Relaxed structures from a DFT study of CH3C(CH2)OH adsorbed on Al/Co-terminated CoAl(110)

They can include metastable forms and reference structures, such as a clean host or a free molecule. Learned potentials proposed many of the starting structures, and made any amorphous part.

A slab (Al32C3Co32H6O), relaxed in rev-vdW-DF2 with the first 32 atoms held:
74
Lattice="9.8332 0 0 -3.2777 9.2708 0 0 0 22.5" pbc="T T F"
Al 0 0 6
Co 2.458 0 6
Al 4.917 0 6
Co 7.375 0 6
Co -0.819 2.318 6
Al 1.639 2.318 6
Co 4.097 2.318 6
Al 6.555 2.318 6
Al -1.639 4.635 6
Co 0.819 4.635 6
Al 3.278 4.635 6
Co 5.736 4.635 6
Co -2.458 6.953 6
Al 0 6.953 6
Co 2.458 6.953 6
Al 4.917 6.953 6
Co 0.819 1.159 8.007
Al 3.278 1.159 8.007
Co 5.736 1.159 8.007
Al 8.194 1.159 8.007
Al 0 3.477 8.007
Co 2.458 3.477 8.007
Al 4.917 3.477 8.007
Co 7.375 3.477 8.007
Co -0.819 5.794 8.007
Al 1.639 5.794 8.007
Co 4.097 5.794 8.007
Al 6.555 5.794 8.007
Al -1.639 8.112 8.007
Co 0.819 8.112 8.007
Al 3.278 8.112 8.007
Co 5.736 8.112 8.007
Al 0.003 0.006 9.986
Co 7.368 0.009 9.988
Al 1.653 2.308 10.017
Co 4.107 2.315 9.994
Al 6.558 2.323 10.043
Co 9.009 2.326 10.003
Al -1.641 4.64 10.023
Co 0.801 4.643 10.006
Al 3.275 4.631 9.988
Co 5.749 4.635 10.022
Co 7.375 6.936 10.028
Co 2.448 6.954 9.992
Al 4.904 6.961 10.02
Co -0.811 9.265 9.989
Al 1.64 9.27 10.008
Al -0.005 6.946 10.056
Co 0.799 1.121 11.932
Co 5.716 1.126 11.947
Co 2.496 3.507 11.924
Co 4.04 5.761 11.912
Co 5.753 8.179 11.908
Al 0.097 3.421 12.05
Co 7.413 3.54 12.028
Co 0.851 8.146 11.953
Al 3.255 1.179 12.139
Al 8.18 1.171 12.113
Al 4.932 3.465 12.125
Co -0.861 5.719 12.12
Al 1.621 5.803 12.112
Al -1.615 8.113 12.069
Al 3.309 8.095 12.138
Al 6.425 5.861 12.169
C -1.279 4.359 13.624
H 7.564 3.733 13.747
C -1.475 5.76 14.004
H -0.507 3.844 14.23
O 6.915 6.011 14.157
H 6.766 6.977 14.305
H 0.356 6.093 15.072
C -0.704 6.373 15.141
H -0.754 7.473 15.115
H -1.107 6.024 16.109

A slab (Al32C3Co32H6O), relaxed in rev-vdW-DF2 with the first 32 atoms held:
74
Lattice="9.8332 0 0 -3.2777 9.2708 0 0 0 22.5" pbc="T T F"
Al 0 0 6
Co 2.458 0 6
Al 4.917 0 6
Co 7.375 0 6
Co -0.819 2.318 6
Al 1.639 2.318 6
Co 4.097 2.318 6
Al 6.555 2.318 6
Al -1.639 4.635 6
Co 0.819 4.635 6
Al 3.278 4.635 6
Co 5.736 4.635 6
Co -2.458 6.953 6
Al 0 6.953 6
Co 2.458 6.953 6
Al 4.917 6.953 6
Co 0.819 1.159 8.007
Al 3.278 1.159 8.007
Co 5.736 1.159 8.007
Al 8.194 1.159 8.007
Al 0 3.477 8.007
Co 2.458 3.477 8.007
Al 4.917 3.477 8.007
Co 7.375 3.477 8.007
Co -0.819 5.794 8.007
Al 1.639 5.794 8.007
Co 4.097 5.794 8.007
Al 6.555 5.794 8.007
Al -1.639 8.112 8.007
Co 0.819 8.112 8.007
Al 3.278 8.112 8.007
Co 5.736 8.112 8.007
Co 2.449 0.004 10.001
Co -0.809 2.315 10.005
Al 1.639 2.312 10.021
Co 4.088 2.326 9.999
Al 6.558 2.318 9.994
Co 0.834 4.621 10.011
Co 5.726 4.637 9.991
Al 8.178 4.647 10.014
Co 2.462 6.942 9.996
Co -2.462 6.963 9.997
Al 0.001 6.952 9.998
Al 4.918 6.954 10.01
Al 1.655 9.259 10.013
Co 4.11 9.267 9.994
Al 0.007 0.007 10.057
Al 3.27 4.628 10.067
Co 5.778 1.181 11.919
Co 7.344 3.444 11.927
Co -0.802 5.836 11.922
Co 0.816 8.071 11.93
Al 3.377 1.094 12.029
Al -0.086 3.545 12.04
Co 4.126 5.832 11.952
Co 5.717 8.078 11.957
Al 8.215 1.145 12.115
Co 0.903 1.218 12.052
Co 2.419 3.384 12.136
Al 4.904 3.487 12.104
Al 1.653 5.787 12.138
Al 6.581 5.773 12.146
Al -1.648 8.122 12.136
Al 3.26 8.125 12.149
C 1.199 2.671 13.667
H 1.086 1.547 13.868
H 0.337 3.197 14.135
C 2.463 3.237 14.149
H 3.47 1.358 14.62
O 2.247 4.508 14.732
H 3.116 4.945 14.833
C 3.413 2.4 14.974
H 4.439 2.802 14.964
H 3.054 2.39 16.019

A slab (Al32C3Co32H6O), relaxed in rev-vdW-DF2 with the first 32 atoms held:
74
Lattice="9.8332 0 0 -3.2777 9.2708 0 0 0 22.5" pbc="T T F"
Al 0 0 6
Co 2.458 0 6
Al 4.917 0 6
Co 7.375 0 6
Co -0.819 2.318 6
Al 1.639 2.318 6
Co 4.097 2.318 6
Al 6.555 2.318 6
Al -1.639 4.635 6
Co 0.819 4.635 6
Al 3.278 4.635 6
Co 5.736 4.635 6
Co -2.458 6.953 6
Al 0 6.953 6
Co 2.458 6.953 6
Al 4.917 6.953 6
Co 0.819 1.159 8.007
Al 3.278 1.159 8.007
Co 5.736 1.159 8.007
Al 8.194 1.159 8.007
Al 0 3.477 8.007
Co 2.458 3.477 8.007
Al 4.917 3.477 8.007
Co 7.375 3.477 8.007
Co -0.819 5.794 8.007
Al 1.639 5.794 8.007
Co 4.097 5.794 8.007
Al 6.555 5.794 8.007
Al -1.639 8.112 8.007
Co 0.819 8.112 8.007
Al 3.278 8.112 8.007
Co 5.736 8.112 8.007
Co 2.449 0.002 9.999
Co 7.39 0.007 10.035
Al 9.828 0.002 10.023
Co -0.814 2.304 10.024
Al 1.635 2.314 10.042
Co 4.087 2.321 9.987
Al 6.546 2.329 10.017
Al -1.636 4.639 9.988
Co 0.825 4.627 9.996
Al 3.279 4.635 10.009
Co 5.731 4.646 9.991
Al 0.014 6.94 10.014
Co 2.467 6.947 9.989
Co 7.358 6.969 10.009
Al 1.635 9.265 9.983
Al 4.92 6.961 10.057
Co 5.671 1.13 11.898
Co 2.482 3.506 11.947
Co 7.389 3.538 11.914
Co -0.835 5.746 11.925
Co 0.851 8.139 11.924
Co 0.776 1.102 12.03
Co 4.075 5.754 11.955
Al -1.545 8.035 12.041
Al 3.259 1.167 12.104
Al 0.012 3.464 12.125
Al 4.942 3.459 12.135
Al 1.612 5.808 12.143
Al 6.542 5.803 12.113
Al 3.285 8.087 12.079
Co 5.797 8.175 12.127
Al 8.076 1.255 12.18
C -2.86 9.011 13.621
H 0.694 0.88 13.743
C 5.586 8.717 14
O 8.047 0.677 14.102
H -2.109 8.447 14.213
H 8.353 1.261 14.832
H 5.908 6.903 15.1
H 4.222 7.467 15.115
C 5.27 7.796 15.146
H 5.448 8.302 16.115
